Relaxed surfaces of Hf3AlSi2 (Cmcm)

Miller indices refer to the conventional cell with roughly a = 3.7 Å, b = 9.9 Å, c = 11.3 Å. A slab's termination, or an adsorbate's site, needn't be the most stable one. Unless it was free, the lattice is the bulk crystal's, which may come from another functional.

A (113) slab (8 Al, 24 Hf and 16 Si atoms), relaxed in r2SCAN:
48
Lattice="5.3258 0 0 -1.4294 15.4417 0 0 0 23.5854" pbc="T T F"
Al 1.351 7.21 7.274
Si 0.155 2.089 7.387
Si 2.735 12.366 7.438
Hf 1.387 4.493 7.789
Hf 3.913 14.906 7.821
Hf 2.672 9.75 7.874
Al 1.222 14.204 8.09
Si 3.997 3.921 8.161
Si -0.057 9.057 8.159
Hf 2.704 1.539 8.267
Hf 3.946 6.67 8.305
Hf -0.067 11.761 8.292
Hf 0.096 2.111 10.149
Al 0.019 4.879 10.105
Si 1.316 10.044 10.131
Si 2.616 15.181 10.092
Hf 1.373 7.341 10.227
Hf 2.622 12.461 10.228
Hf 2.634 4.244 10.721
Hf 3.937 9.351 10.704
Hf -0.092 14.575 10.752
Si 2.638 1.523 10.948
Si 3.92 6.66 10.987
Al -0.138 11.81 11.022
Al 4.165 2.554 12.564
Si 0.106 7.704 12.598
Si 1.389 12.841 12.638
Hf 2.69 15.23 12.833
Hf 0.09 5.012 12.881
Hf 1.393 10.12 12.865
Hf 1.405 1.903 13.358
Hf 2.654 7.023 13.359
Hf 3.931 12.252 13.437
Si 2.711 4.32 13.454
Al 4.008 9.485 13.481
Si -0.019 14.625 13.493
Hf 4.094 2.603 15.294
Hf 0.081 7.694 15.281
Hf 1.323 12.824 15.318
Si 4.084 5.307 15.427
Si 0.03 10.443 15.424
Al 2.805 0.16 15.496
Hf 1.355 4.614 15.712
Hf 2.64 9.87 15.797
Hf -1.316 14.899 15.765
Si 1.292 1.998 16.147
Si 3.872 12.275 16.198
Al 2.676 7.154 16.311

A (113) slab with H added as an adsorbate (16 Al, 1 H, 48 Hf and 32 Si atoms), relaxed in r2SCAN with the first 48 atoms held:
97
Lattice="10.6515 0 0 -1.4294 15.4417 0 0 0 23.5854" pbc="T T F"
Al 1.351 7.21 6.024
Al 6.677 7.21 6.024
Si 0.155 2.089 6.137
Si 5.481 2.089 6.137
Si 2.735 12.366 6.188
Si 8.061 12.366 6.188
Hf 1.387 4.493 6.539
Hf 6.713 4.493 6.539
Hf 2.672 9.75 6.624
Hf 7.998 9.75 6.624
Hf 3.913 14.906 6.571
Hf 9.239 14.906 6.571
Al 1.222 14.204 6.84
Al 6.547 14.204 6.84
Si 3.997 3.921 6.911
Si 9.323 3.921 6.911
Si -0.057 9.057 6.909
Si 5.269 9.057 6.909
Hf 2.704 1.539 7.017
Hf 8.03 1.539 7.017
Hf -0.067 11.761 7.042
Hf 5.259 11.761 7.042
Hf 3.946 6.67 7.055
Hf 9.272 6.67 7.055
Si 2.616 15.181 8.842
Si 7.942 15.181 8.842
Hf 0.096 2.111 8.899
Hf 5.422 2.111 8.899
Al 0.019 4.879 8.855
Al 5.345 4.879 8.855
Si 1.316 10.044 8.881
Si 6.642 10.044 8.881
Hf 1.373 7.341 8.977
Hf 6.699 7.341 8.977
Hf 2.622 12.461 8.978
Hf 7.948 12.461 8.978
Hf 2.634 4.244 9.471
Hf 7.96 4.244 9.471
Hf 3.937 9.351 9.454
Hf 9.263 9.351 9.454
Hf -0.092 14.575 9.502
Hf 5.233 14.575 9.502
Si 2.638 1.523 9.698
Si 7.964 1.523 9.698
Si 3.92 6.66 9.737
Si 9.246 6.66 9.737
Al -0.138 11.81 9.772
Al 5.187 11.81 9.772
Al 4.164 2.55 11.315
Al 9.49 2.552 11.316
Si 5.431 7.701 11.346
Si 0.108 7.699 11.365
Si 1.388 12.84 11.388
Si 6.714 12.84 11.388
Hf 0.089 5.008 11.626
Hf 5.41 5.01 11.632
Hf 1.391 10.118 11.612
Hf 6.713 10.117 11.616
Hf 2.685 15.228 11.583
Hf 8.012 15.228 11.582
Hf 1.402 1.895 12.105
Hf 6.728 1.897 12.111
Hf 2.65 7.017 12.106
Hf 7.973 7.024 12.113
Si 2.709 4.314 12.197
Si 8.026 4.317 12.2
Al 4.003 9.475 12.232
Al 9.327 9.48 12.231
Hf 3.929 12.246 12.187
Hf 9.255 12.245 12.188
Si -0.024 14.62 12.243
Si 5.303 14.621 12.242
Hf 4.086 2.601 14.043
Hf 9.419 2.6 14.047
Hf 5.427 7.697 14.027
Si 9.357 5.295 14.106
Hf 0.089 7.672 14.084
Hf 1.318 12.825 14.071
Hf 6.646 12.824 14.068
Al 2.801 0.16 14.241
Al 8.128 0.16 14.235
Si 4.062 5.304 14.174
Si 0.02 10.437 14.159
Si 5.35 10.446 14.173
Hf 1.336 4.624 14.436
Hf 6.663 4.613 14.461
Hf 2.629 9.893 14.527
Hf 7.958 9.859 14.542
Hf -1.32 14.897 14.514
Hf 4.006 14.904 14.512
Si 1.288 1.999 14.893
Si 6.616 1.998 14.9
Si 9.187 12.269 14.947
Al 2.73 7.22 15.012
Si 3.865 12.286 14.953
Al 7.99 7.139 15.077
H 1.067 6.388 15.392

A (113) slab with H added as an adsorbate (16 Al, 1 H, 48 Hf and 32 Si atoms), relaxed in r2SCAN with the first 48 atoms held:
97
Lattice="10.6515 0 0 -1.4294 15.4417 0 0 0 23.5854" pbc="T T F"
Al 1.351 7.21 6.024
Al 6.677 7.21 6.024
Si 0.155 2.089 6.137
Si 5.481 2.089 6.137
Si 2.735 12.366 6.188
Si 8.061 12.366 6.188
Hf 1.387 4.493 6.539
Hf 6.713 4.493 6.539
Hf 2.672 9.75 6.624
Hf 7.998 9.75 6.624
Hf 3.913 14.906 6.571
Hf 9.239 14.906 6.571
Al 1.222 14.204 6.84
Al 6.547 14.204 6.84
Si 3.997 3.921 6.911
Si 9.323 3.921 6.911
Si -0.057 9.057 6.909
Si 5.269 9.057 6.909
Hf 2.704 1.539 7.017
Hf 8.03 1.539 7.017
Hf -0.067 11.761 7.042
Hf 5.259 11.761 7.042
Hf 3.946 6.67 7.055
Hf 9.272 6.67 7.055
Si 2.616 15.181 8.842
Si 7.942 15.181 8.842
Hf 0.096 2.111 8.899
Hf 5.422 2.111 8.899
Al 0.019 4.879 8.855
Al 5.345 4.879 8.855
Si 1.316 10.044 8.881
Si 6.642 10.044 8.881
Hf 1.373 7.341 8.977
Hf 6.699 7.341 8.977
Hf 2.622 12.461 8.978
Hf 7.948 12.461 8.978
Hf 2.634 4.244 9.471
Hf 7.96 4.244 9.471
Hf 3.937 9.351 9.454
Hf 9.263 9.351 9.454
Hf -0.092 14.575 9.502
Hf 5.233 14.575 9.502
Si 2.638 1.523 9.698
Si 7.964 1.523 9.698
Si 3.92 6.66 9.737
Si 9.246 6.66 9.737
Al -0.138 11.81 9.772
Al 5.187 11.81 9.772
Al 4.16 2.55 11.317
Al 9.487 2.555 11.316
Si 0.108 7.699 11.353
Si 5.434 7.7 11.354
Si 1.39 12.838 11.387
Si 6.714 12.84 11.386
Hf 0.088 5.01 11.63
Hf 5.405 5.006 11.632
Hf 1.392 10.115 11.608
Hf 6.716 10.123 11.616
Hf 2.687 15.226 11.585
Hf 8.012 15.229 11.584
Hf 1.399 1.895 12.109
Hf 6.726 1.894 12.108
Hf 2.662 7.019 12.112
Hf 7.985 7.034 12.119
Si 2.702 4.316 12.209
Si 8.024 4.321 12.211
Al 4.008 9.485 12.227
Al 9.333 9.487 12.212
Hf 3.932 12.247 12.186
Hf 9.256 12.249 12.181
Si -0.023 14.619 12.245
Si 5.304 14.618 12.243
Hf 4.08 2.596 14.047
Hf 9.413 2.588 14.043
Hf 0.026 7.715 14.045
Hf 5.371 7.703 14.048
Si 0.037 10.458 14.141
Hf 1.325 12.818 14.068
Hf 6.65 12.814 14.067
Al 2.8 0.15 14.247
Al 8.129 0.143 14.242
Si 4.064 5.302 14.181
Si 9.399 5.291 14.172
Si 5.364 10.433 14.175
Hf 1.337 4.605 14.464
Hf 6.653 4.56 14.465
Hf 7.982 9.788 14.523
Hf 2.634 9.856 14.542
Hf -1.322 14.879 14.518
Hf 4.006 14.883 14.515
Si 1.286 1.987 14.899
Si 6.605 1.965 14.902
Si 9.189 12.246 14.942
Si 3.876 12.257 14.948
Al 7.844 7.055 15.048
Al 2.625 7.145 15.059
H 9.142 8.256 15.411

A (113) slab with N added as an adsorbate (16 Al, 48 Hf, 1 N and 32 Si atoms), relaxed in r2SCAN with the first 48 atoms held:
97
Lattice="10.6515 0 0 -1.4294 15.4417 0 0 0 23.5854" pbc="T T F"
Al 1.351 7.21 6.024
Al 6.677 7.21 6.024
Si 0.155 2.089 6.137
Si 5.481 2.089 6.137
Si 2.735 12.366 6.188
Si 8.061 12.366 6.188
Hf 1.387 4.493 6.539
Hf 6.713 4.493 6.539
Hf 2.672 9.75 6.624
Hf 7.998 9.75 6.624
Hf 3.913 14.906 6.571
Hf 9.239 14.906 6.571
Al 1.222 14.204 6.84
Al 6.547 14.204 6.84
Si 3.997 3.921 6.911
Si 9.323 3.921 6.911
Si -0.057 9.057 6.909
Si 5.269 9.057 6.909
Hf 2.704 1.539 7.017
Hf 8.03 1.539 7.017
Hf -0.067 11.761 7.042
Hf 5.259 11.761 7.042
Hf 3.946 6.67 7.055
Hf 9.272 6.67 7.055
Si 2.616 15.181 8.842
Si 7.942 15.181 8.842
Hf 0.096 2.111 8.899
Hf 5.422 2.111 8.899
Al 0.019 4.879 8.855
Al 5.345 4.879 8.855
Si 1.316 10.044 8.881
Si 6.642 10.044 8.881
Hf 1.373 7.341 8.977
Hf 6.699 7.341 8.977
Hf 2.622 12.461 8.978
Hf 7.948 12.461 8.978
Hf 2.634 4.244 9.471
Hf 7.96 4.244 9.471
Hf 3.937 9.351 9.454
Hf 9.263 9.351 9.454
Hf -0.092 14.575 9.502
Hf 5.233 14.575 9.502
Si 2.638 1.523 9.698
Si 7.964 1.523 9.698
Si 3.92 6.66 9.737
Si 9.246 6.66 9.737
Al -0.138 11.81 9.772
Al 5.187 11.81 9.772
Al 9.49 2.547 11.325
Al 4.156 2.554 11.315
Si 5.426 7.707 11.339
Si 0.108 7.692 11.386
Si 1.386 12.838 11.389
Si 6.716 12.837 11.387
Hf 0.076 5.015 11.622
Hf 5.401 5.012 11.616
Hf 1.387 10.118 11.613
Hf 6.715 10.118 11.612
Hf 2.68 15.23 11.585
Hf 8.01 15.226 11.583
Hf 1.4 1.892 12.114
Hf 6.722 1.881 12.108
Hf 2.671 7.029 12.097
Hf 7.951 7.009 12.092
Si 2.692 4.319 12.204
Si 7.996 4.305 12.184
Al 3.999 9.488 12.218
Al 9.322 9.462 12.249
Hf 9.256 12.233 12.192
Hf 3.927 12.251 12.184
Si -0.028 14.617 12.246
Si 5.301 14.615 12.243
Hf 4.087 2.59 14.04
Si 9.263 5.273 14.013
Hf 5.364 7.713 14.021
Hf 9.395 2.591 14.055
Si 4.084 5.291 14.093
Hf 1.315 12.829 14.073
Hf 6.65 12.825 14.069
Al 8.116 0.155 14.239
Hf 0.102 7.634 14.18
Si 0.022 10.441 14.168
Si 5.348 10.459 14.157
Al 2.787 0.16 14.252
Hf 6.649 4.619 14.466
Hf 1.352 4.666 14.525
Hf 2.654 9.911 14.521
Hf -1.329 14.9 14.514
Hf 3.994 14.906 14.507
Hf 7.938 9.876 14.554
Si 1.268 1.991 14.907
Si 6.612 2.002 14.898
Al 7.931 7.145 15.038
Si 3.861 12.289 14.953
Si 9.194 12.272 14.954
Al 2.828 7.171 15.202
N 1.125 6.458 15.457

A (113) slab with N added as an adsorbate (16 Al, 48 Hf, 1 N and 32 Si atoms), relaxed in r2SCAN with the first 48 atoms held:
97
Lattice="10.6515 0 0 -1.4294 15.4417 0 0 0 23.5854" pbc="T T F"
Al 1.351 7.21 6.024
Al 6.677 7.21 6.024
Si 0.155 2.089 6.137
Si 5.481 2.089 6.137
Si 2.735 12.366 6.188
Si 8.061 12.366 6.188
Hf 1.387 4.493 6.539
Hf 6.713 4.493 6.539
Hf 2.672 9.75 6.624
Hf 7.998 9.75 6.624
Hf 3.913 14.906 6.571
Hf 9.239 14.906 6.571
Al 1.222 14.204 6.84
Al 6.547 14.204 6.84
Si 3.997 3.921 6.911
Si 9.323 3.921 6.911
Si -0.057 9.057 6.909
Si 5.269 9.057 6.909
Hf 2.704 1.539 7.017
Hf 8.03 1.539 7.017
Hf -0.067 11.761 7.042
Hf 5.259 11.761 7.042
Hf 3.946 6.67 7.055
Hf 9.272 6.67 7.055
Si 2.616 15.181 8.842
Si 7.942 15.181 8.842
Hf 0.096 2.111 8.899
Hf 5.422 2.111 8.899
Al 0.019 4.879 8.855
Al 5.345 4.879 8.855
Si 1.316 10.044 8.881
Si 6.642 10.044 8.881
Hf 1.373 7.341 8.977
Hf 6.699 7.341 8.977
Hf 2.622 12.461 8.978
Hf 7.948 12.461 8.978
Hf 2.634 4.244 9.471
Hf 7.96 4.244 9.471
Hf 3.937 9.351 9.454
Hf 9.263 9.351 9.454
Hf -0.092 14.575 9.502
Hf 5.233 14.575 9.502
Si 2.638 1.523 9.698
Si 7.964 1.523 9.698
Si 3.92 6.66 9.737
Si 9.246 6.66 9.737
Al -0.138 11.81 9.772
Al 5.187 11.81 9.772
Al 4.171 2.545 11.318
Al 9.502 2.541 11.323
Si 0.119 7.7 11.34
Si 5.428 7.689 11.324
Si 1.386 12.834 11.393
Si 6.71 12.839 11.388
Hf 0.087 5.008 11.632
Hf 5.444 4.994 11.608
Hf 1.382 10.111 11.633
Hf 6.684 10.117 11.611
Hf 2.685 15.218 11.586
Hf 8.012 15.227 11.586
Hf 1.417 1.898 12.109
Hf 6.735 1.883 12.111
Hf 7.966 7.016 12.088
Si 2.717 4.313 12.208
Si 8.049 4.298 12.198
Al 3.994 9.468 12.227
Al 9.291 9.512 12.181
Hf 3.92 12.234 12.18
Hf 9.253 12.261 12.185
Si -0.021 14.627 12.249
Si 5.295 14.606 12.245
Hf 2.663 7.025 12.352
Hf 4.086 2.578 14.047
Hf -0.103 7.729 13.998
Hf 5.501 7.679 13.979
Hf 9.432 2.59 14.058
Si 4.206 5.23 14.099
Si 9.397 5.299 14.148
Si -0.006 10.439 14.131
Hf 1.313 12.801 14.074
Hf 6.616 12.782 14.076
Al 8.126 0.128 14.246
Si 5.325 10.405 14.171
Al 2.798 0.157 14.269
Hf 1.43 4.869 14.449
Hf 6.73 4.548 14.468
Hf 2.575 9.552 14.509
Hf 7.941 9.842 14.542
Hf 3.996 14.822 14.52
Hf -1.311 14.909 14.521
N 1.741 7.229 14.592
Si 6.612 1.942 14.905
Si 1.322 2.101 14.874
Si 3.825 12.165 14.945
Si 9.168 12.268 14.95
Al 7.963 7.099 15.122
Al 3.324 7.004 15.514
